Relaxed surfaces of PbSrO2 (P21/c)

Miller indices refer to the conventional cell with roughly a = 7.7 Å, b = 7.4 Å, c = 6.4 Å, beta = 127.0°. A slab's termination, or an adsorbate's site, needn't be the most stable one. Unless it was free, the lattice is the bulk crystal's, which may come from another functional.

A (21-1) slab (32 O, 16 Pb and 16 Sr atoms), relaxed in r2SCAN with the first 24 atoms held:
64
Lattice="9.7035 0 0 -4.3777 8.6592 0 0 0 28.4017" pbc="T T F"
O -0.603 1.661 11.667
Sr 3.62 8.149 12.025
Pb 0.962 4.006 12.124
O 1.913 6.328 12.21
Sr 7.134 3.005 12.84
O -0.952 4.858 12.799
Pb 0.154 7.486 12.973
O 4.884 4.41 13.349
O 5.966 0.852 13.356
Pb 6.318 6.435 13.732
O 2.098 0.403 13.906
Sr 3.716 2.257 13.865
O 4.559 7.593 14.496
Pb 0.184 1.256 14.581
Sr 2.852 5.772 14.68
O 1.75 3.601 15.038
O 0.543 6.922 15.065
Sr -0.559 4.752 15.423
Pb 6.486 0.609 15.522
O 7.437 2.931 15.608
O 4.572 1.461 16.197
Sr -1.424 8.267 16.238
Pb 5.678 4.089 16.371
O -2.591 6.114 16.754
Pb 4.477 7.206 7.765
Pb -1.902 8.223 7.909
Sr 5.651 4.069 8.107
O 4.385 2.116 8.315
O 3.493 5.307 8.277
O -3.186 6.372 8.371
Sr 2.313 3.151 8.92
O 1.101 1.01 8.986
Pb 8.697 1.691 9.465
Sr 1.599 6.6 9.625
O 3.575 8.167 9.578
O -0.745 7.824 9.756
O 0.493 4.521 9.979
Pb 5.014 1.266 10.175
Sr -1.8 5.628 10.443
O 6.278 3.755 10.49
O 3.353 2.275 11.209
Pb 4.454 4.818 11.222
Sr 1.705 0.419 11.327
O 5.875 6.867 11.653
O 0.671 1.058 16.715
Pb 2.059 2.974 17.122
O 3.291 5.711 17.231
Sr 4.892 7.551 17.171
O 0.282 4.12 17.899
Sr 8.353 2.287 18.005
Pb 1.553 6.619 18.214
O 6.068 3.39 18.44
O 7.302 0.087 18.664
Sr 4.891 1.295 18.711
O -1.45 8.354 18.743
Pb -2.12 6.19 18.969
Sr 4.228 4.75 19.497
O 5.474 6.882 19.477
O 0.03 1.505 20.038
O 3.058 2.562 20.097
O 2.164 5.781 20.097
Sr 0.92 3.813 20.269
Pb 4.051 8.328 20.524
Pb 2.069 0.657 20.597

A (11-1) slab (24 O, 12 Pb and 12 Sr atoms), relaxed in r2SCAN:
48
Lattice="6.3684 0 0 1.7466 9.5444 0 0 0 28.4758" pbc="T T F"
Pb 5.029 2.219 7.793
Pb 2.72 6.989 7.793
O 5.89 0.308 8.204
O 3.583 5.08 8.208
Sr 1.566 0.744 9.176
Sr 5.626 5.517 9.182
O 6.619 3.17 9.296
O 4.308 7.942 9.295
O 3.727 1.934 9.617
O 1.419 6.711 9.62
Sr 6.504 8.904 10.049
Sr 2.45 4.125 10.051
Pb 5.537 2.661 11.244
Pb 3.219 7.432 11.239
O 4.583 4.64 11.345
O 2.272 9.413 11.341
Pb 2.453 1.249 12.514
O 1.185 4.082 12.546
Pb 6.509 6.023 12.517
O 5.245 8.856 12.548
Sr 3.327 4.608 13.678
Sr 7.386 9.378 13.678
O 4.389 2.191 14.043
O 2.078 6.963 14.045
O 1.415 0.894 14.431
O 5.473 5.666 14.432
Sr 6.534 3.249 14.798
Sr 4.222 8.024 14.798
O 2.308 3.774 15.93
O 6.363 8.545 15.928
Pb 3.353 1.834 15.959
Pb 7.409 6.608 15.961
O 5.278 3.217 17.131
O 2.968 7.988 17.135
Pb 0.274 0.425 17.237
Pb 4.324 5.195 17.232
Sr 1.044 3.732 18.425
Sr 5.105 8.497 18.427
O 2.075 1.146 18.856
O 6.135 5.922 18.859
O 3.242 4.686 19.179
O 7.3 9.459 19.18
Sr 4.236 2.339 19.294
Sr 1.928 7.113 19.3
O 6.279 2.777 20.267
O 3.971 7.549 20.272
Pb 0.773 0.868 20.683
Pb 4.833 5.637 20.683

A (001) slab (24 O, 12 Pb and 12 Sr atoms), relaxed in r2SCAN:
48
Lattice="7.3213 0 0 0 7.6717 0 0 0 28.4518" pbc="T T F"
Sr 4.771 2.89 7.844
Sr 1.109 6.724 7.841
Pb 1.204 2.854 7.919
Pb 4.863 6.691 7.922
O 6.329 0.646 8.031
O 2.768 1.249 8.018
O 2.668 4.482 8.03
O 6.427 5.084 8.022
O 5.025 3.159 10.188
O 1.364 6.995 10.18
Pb 2.873 0.962 10.345
O 1.25 2.603 10.334
Pb 6.535 4.799 10.347
O 4.911 6.438 10.335
Sr 6.57 0.942 10.415
Sr 2.904 4.782 10.413
O 6.171 1.28 12.901
Sr 0.914 2.898 12.913
O 2.51 5.117 12.898
Sr 4.572 6.732 12.915
Pb 4.603 2.871 13.006
Pb 0.944 6.704 13.016
O 2.404 0.656 13.169
O 6.063 4.492 13.17
O 1.259 3.182 15.281
O 4.917 7.017 15.283
Pb 6.377 0.969 15.436
Pb 2.718 4.802 15.445
Sr 2.749 0.941 15.537
Sr 6.408 4.776 15.538
O 4.811 2.557 15.553
O 1.15 6.393 15.551
Sr 4.417 2.891 18.039
Sr 0.751 6.731 18.037
O 2.41 1.235 18.117
Pb 0.787 2.875 18.104
O 6.071 5.071 18.118
Pb 4.448 6.711 18.107
O 5.957 0.678 18.271
O 2.296 4.514 18.263
O 0.894 2.59 20.429
O 4.653 3.191 20.422
O 4.554 6.425 20.433
O 0.992 7.028 20.421
Pb 2.458 0.983 20.529
Pb 6.117 4.819 20.532
Sr 6.213 0.949 20.611
Sr 2.55 4.784 20.608

A (010) slab (16 O, 8 Pb and 8 Sr atoms), relaxed in r2SCAN:
32
Lattice="6.3684 0 0 1.7466 6.1232 0 0 0 28.287" pbc="T T F"
Pb 2.671 3.289 7.631
Sr 6.438 6.003 7.916
O 6.608 1.197 8.198
O 4.399 4.664 8.25
O 3.423 1.774 9.071
O 1.385 4.236 9.151
Pb 1.572 0.151 9.511
Sr 5.664 2.927 9.604
Sr 2.471 3.209 11.305
Pb 6.391 5.965 11.409
O 6.808 1.923 11.726
O 4.642 4.357 11.819
O 3.787 1.276 12.862
O 7.631 4.966 12.901
Sr 1.58 0.136 13.247
Pb 5.591 2.92 13.256
Pb 2.524 3.203 15.031
Sr 6.535 5.988 15.04
O 0.484 1.157 15.386
O 4.328 4.847 15.425
O 3.473 1.766 16.468
O 1.307 4.2 16.561
Pb 1.724 0.158 16.878
Sr 5.644 2.914 16.982
Sr 2.451 3.196 18.683
Pb 6.543 5.972 18.776
O 6.73 1.888 19.136
O 4.692 4.349 19.216
O 3.716 1.46 20.037
O 1.507 4.926 20.089
Sr 1.677 0.12 20.371
Pb 5.444 2.834 20.656
